Relaxed point defects in Mn2FeSn3 (Cmmm)

Each is one defect in a periodic cell, named by the atoms that it adds and removes. Nearby atoms may have rearranged, and its site needn't be the most stable one. Unless it was free, the lattice is the bulk crystal's, which may come from another functional.

One Mn vacancy (Fe8Mn15Sn24, net moment 3.5 μB), relaxed in r2SCAN:
47
Lattice="-2.6963 4.665 9.1394 0 0 18.2788 0.0737 18.7035 18.2788" pbc="T T T"
Mn -1.309 2.322 4.554
Mn -1.301 2.326 9.139
Sn -0.074 4.794 9.139
Fe 0.035 9.32 9.139
Sn -0.011 7.769 11.336
Sn -2.623 6.133 11.364
Mn -1.327 7.073 13.637
Mn -1.309 2.322 13.725
Sn 0.003 4.722 13.708
Fe 0.016 9.27 13.698
Mn -1.289 11.689 13.724
Sn -2.621 6.162 15.971
Sn 0.023 7.763 15.984
Mn -1.322 2.312 18.279
Mn -1.342 7.049 18.279
Fe -0.018 9.285 18.279
Mn -1.268 11.675 18.279
Sn 0.038 14.076 18.279
Fe 0.052 18.601 18.279
Sn -2.621 6.162 20.587
Sn 0.023 7.763 20.574
Sn -2.608 15.502 20.559
Sn 0.003 4.722 22.85
Mn -1.289 11.689 22.834
Sn 0.04 14.071 22.841
Mn -1.294 16.415 22.848
Fe 0.057 18.622 22.843
Mn -1.327 7.073 22.92
Fe 0.016 9.27 22.86
Sn -2.607 15.514 25.132
Sn -2.623 6.133 25.193
Sn -0.011 7.769 25.221
Sn -2.601 9.305 27.418
Mn -1.3 11.681 27.418
Sn 0.018 14.073 27.418
Mn -1.292 16.431 27.418
Sn -2.607 15.514 29.704
Sn -2.613 21.777 29.709
Sn 0.04 14.071 31.995
Mn -1.294 16.415 31.989
Fe 0.057 18.622 31.993
Sn -2.608 15.502 34.277
Sn -2.611 21.787 34.271
Mn -1.294 16.431 36.558
Fe -2.613 23.301 36.558
Sn -2.611 21.787 38.844
Sn -2.613 21.777 43.406

One Fe vacancy (Fe7Mn16Sn24, net moment 1.8 μB), relaxed in r2SCAN:
47
Lattice="-2.6963 4.665 9.1394 0 0 18.2788 0.0737 18.7035 18.2788" pbc="T T T"
Mn -1.327 2.358 4.577
Mn -1.302 2.321 9.139
Sn -0.006 4.721 9.139
Fe 0.021 9.287 9.139
Sn -2.653 6.19 11.41
Mn -1.327 2.358 13.701
Sn -0.001 4.742 13.728
Mn -1.332 7.094 13.71
Fe 0.017 9.301 13.707
Mn -1.285 11.705 13.705
Sn -2.636 6.184 15.981
Mn -1.332 2.358 18.279
Sn 0.009 4.738 18.279
Mn -1.327 7.073 18.279
Fe 0.011 9.288 18.279
Mn -1.29 11.688 18.279
Sn 0.027 14.08 18.279
Sn -2.636 6.184 20.577
Sn -2.661 12.453 20.568
Sn -2.588 15.541 20.561
Sn -0.001 4.742 22.83
Mn -1.332 7.094 22.848
Sn 0.039 14.099 22.834
Mn -1.292 16.444 22.834
Fe 0.049 18.656 22.824
Fe 0.017 9.301 22.85
Mn -1.285 11.705 22.852
Sn -2.653 6.19 25.148
Sn -2.657 12.457 25.134
Sn -2.609 15.526 25.131
Sn 0.063 17.141 25.118
Mn -1.339 7.075 27.418
Mn -1.291 11.697 27.418
Sn 0.021 14.086 27.418
Mn -1.309 16.422 27.418
Fe 0.045 18.643 27.418
Sn -2.657 12.457 29.703
Sn -2.609 15.526 29.705
Sn 0.063 17.141 29.719
Sn -2.594 21.859 29.666
Sn 0.039 14.099 32.002
Mn -1.292 16.444 32.002
Fe 0.049 18.656 32.012
Sn -2.661 12.453 34.268
Sn -2.588 15.541 34.275
Mn -1.297 16.453 36.558
Sn -2.594 21.859 43.449

One Sn vacancy (Fe8Mn16Sn23), relaxed in r2SCAN:
47
Lattice="-2.6963 4.665 9.1394 0 0 18.2788 0.0737 18.7035 18.2788" pbc="T T T"
Mn -1.325 2.345 4.547
Mn -1.343 2.353 9.143
Fe -0.004 9.283 9.147
Sn -0.013 4.731 9.2
Sn -0.002 1.516 11.424
Sn -0.003 7.759 11.424
Sn -0.013 4.731 13.648
Mn -1.343 2.353 13.705
Mn -1.389 7.043 13.667
Fe -0.004 9.283 13.701
Mn -1.294 11.692 13.706
Sn -2.668 6.186 15.982
Sn 0.015 7.774 15.989
Fe 0.06 18.634 18.248
Mn -1.325 2.345 18.301
Sn -0.011 4.726 18.339
Mn -1.347 7.072 18.285
Fe 0.005 9.289 18.288
Mn -1.309 11.687 18.282
Sn 0.024 14.081 18.286
Sn -2.552 15.533 20.563
Sn -0.011 4.726 22.788
Mn -1.347 7.072 22.842
Fe 0.005 9.289 22.839
Mn -1.309 11.687 22.844
Sn 0.024 14.081 22.841
Mn -1.306 16.431 22.848
Fe 0.06 18.634 22.879
Sn -2.668 6.186 25.145
Sn 0.015 7.774 25.138
Sn -2.623 15.516 25.137
Sn 0.06 17.133 25.144
Mn -1.294 11.692 27.421
Sn 0.044 14.091 27.446
Mn -1.308 16.431 27.423
Fe 0.036 18.644 27.424
Mn -1.389 7.043 27.46
Sn -2.661 12.437 29.703
Sn -2.604 15.546 29.703
Sn -2.616 22.068 29.703
Sn 0.044 14.091 31.959
Mn -1.308 16.431 31.983
Fe 0.036 18.644 31.982
Sn -2.623 15.516 34.269
Sn 0.06 17.133 34.262
Mn -1.306 16.431 36.558
Sn -2.571 21.78 38.842
